Relaxed surfaces of ErTaRu2 (Fm-3m)

Miller indices refer to the conventional cell with roughly a = 6.5 Å. A slab's termination, or an adsorbate's site, needn't be the most stable one. Unless it was free, the lattice is the bulk crystal's, which may come from another functional.

A (110) slab (7 Er, 14 Ru and 7 Ta atoms), relaxed in r2SCAN:
28
Lattice="4.5739 0 0 0 6.4684 0 0 0 29.0016" pbc="T T F"
Er 0 0 7.227
Ru 2.287 1.702 7.793
Ta 0 3.234 7.849
Ru 2.287 4.767 7.793
Ta 2.287 0 9.714
Ru 0 1.583 9.88
Ru 0 4.885 9.88
Er 2.287 3.234 10.012
Er 0 0 12.152
Ru 2.287 1.617 12.249
Ru 2.287 4.851 12.249
Ta 0 3.234 12.254
Ta 2.287 0 14.501
Ru 0 1.6 14.501
Er 2.287 3.234 14.501
Ru 0 4.868 14.501
Ta 0 3.234 16.748
Er 0 0 16.85
Ru 2.287 1.617 16.753
Ru 2.287 4.851 16.753
Er 2.287 3.234 18.989
Ru 0 1.583 19.121
Ru 0 4.885 19.121
Ta 2.287 0 19.288
Ru 2.287 1.702 21.208
Ta 0 3.234 21.152
Ru 2.287 4.767 21.208
Er 0 0 21.774

A (331) slab (14 Er, 28 Ru and 14 Ta atoms), relaxed in r2SCAN:
56
Lattice="9.1477 0 0 2.2869 9.9685 0 0 0 25.6677" pbc="T T F"
Er 9.145 0.093 7.596
Ru 4.393 8.44 8.291
Ru 9.317 8.432 8.295
Ta 2.283 6.96 8.565
Er 6.87 3.547 8.689
Er 2.275 3.588 8.713
Ta 6.864 6.809 8.666
Ru 4.606 5.361 8.862
Ru 9.121 5.351 8.871
Ru 4.568 1.997 9.605
Ru 9.152 1.993 9.569
Ta 2.3 0.508 9.902
Ta 6.846 0.504 9.909
Ru 6.86 8.938 10.246
Ru 2.286 8.96 10.315
Er 4.566 7.346 10.685
Er 9.156 7.352 10.691
Ru 2.287 5.729 10.926
Ru 6.862 5.728 10.914
Ta 4.569 4.125 11.098
Ta 9.155 4.151 11.122
Ru 2.278 2.678 11.595
Ru 6.869 2.674 11.583
Er 4.568 1.113 12.169
Er 9.152 1.128 12.174
Ru 4.567 9.468 12.461
Ru 9.154 9.479 12.466
Ta 2.293 7.864 12.842
Ta 6.854 7.876 12.826
Ru 4.581 6.271 13.207
Ru 9.142 6.26 13.201
Er 6.856 4.644 13.493
Er 2.293 4.659 13.499
Ru 4.583 3.093 14.073
Ru 9.139 3.098 14.085
Ta 6.854 1.62 14.546
Ta 2.292 1.646 14.569
Ru 4.574 0.043 14.742
Ru 9.146 0.043 14.753
Er 4.582 8.394 14.982
Er 9.14 8.388 14.976
Ru 2.288 6.801 15.422
Ru 6.861 6.779 15.352
Ta 4.56 5.263 15.766
Ta 9.163 5.267 15.759
Ru 2.293 3.774 16.063
Ru 6.857 3.778 16.099
Ru 2.254 0.41 16.806
Ru 6.888 0.42 16.797
Er 4.586 2.183 16.955
Er 9.138 2.224 16.979
Ta 2.284 8.931 17.002
Ta 6.864 8.78 17.103
Ru 4.755 7.3 17.376
Ru 8.978 7.307 17.373
Er 6.864 5.678 18.072

A (111) slab (4 Er, 8 Ru and 4 Ta atoms), relaxed in r2SCAN with the first 6 atoms held:
16
Lattice="4.5739 0 0 -2.2869 3.9611 0 0 0 29.2845" pbc="T T F"
Ta 2.287 1.32 12.308
Ru 0 0 13.242
Er 0 2.641 14.175
Ru 2.287 1.32 15.109
Ta 0 0 16.043
Ru 0 2.641 16.976
Ru 0 0 7.868
Ta 0 2.641 8.634
Ru 2.287 1.32 9.461
Er 0 0 10.445
Ru 0 2.641 11.373
Er 2.287 1.32 17.919
Ru 0 0 18.877
Ta 0 2.641 19.819
Ru 2.287 1.32 20.576
Er 0 0 21.735

A (210) slab (8 Er, 16 Ru and 8 Ta atoms), relaxed in r2SCAN:
32
Lattice="6.4684 0 0 -3.2342 7.2319 0 0 0 26.851" pbc="T T F"
Ru 1.53 6.265 7.913
Er -0.105 4.204 8.129
Ta 3.07 4.293 8.648
Ru 4.748 2.267 9.231
Ru 1.723 2.313 9.277
Er 0.134 0.1 9.441
Ta 0.129 7.217 9.813
Ru -1.618 5.074 10.512
Ru 1.588 5.072 10.565
Ta -0.01 2.885 11.175
Er 3.245 2.843 11.402
Ru 4.902 0.653 11.931
Ru 1.592 0.678 11.953
Ta 3.237 5.855 12.565
Er -0.017 5.781 12.733
Ru -1.59 3.607 13.43
Ru 1.59 3.625 13.422
Er 0.017 1.451 14.119
Ta 3.232 1.377 14.286
Ru -1.592 6.554 14.898
Ru 1.567 6.579 14.92
Er 3.223 4.389 15.449
Ta 0.01 4.347 15.676
Ru 1.618 2.158 16.339
Ru 4.88 2.16 16.286
Ta 6.339 0.015 17.039
Er -0.134 7.132 17.41
Ru -1.723 4.919 17.574
Ru 1.721 4.964 17.62
Ta 3.399 2.939 18.203
Er 0.105 3.028 18.722
Ru 4.939 0.967 18.938
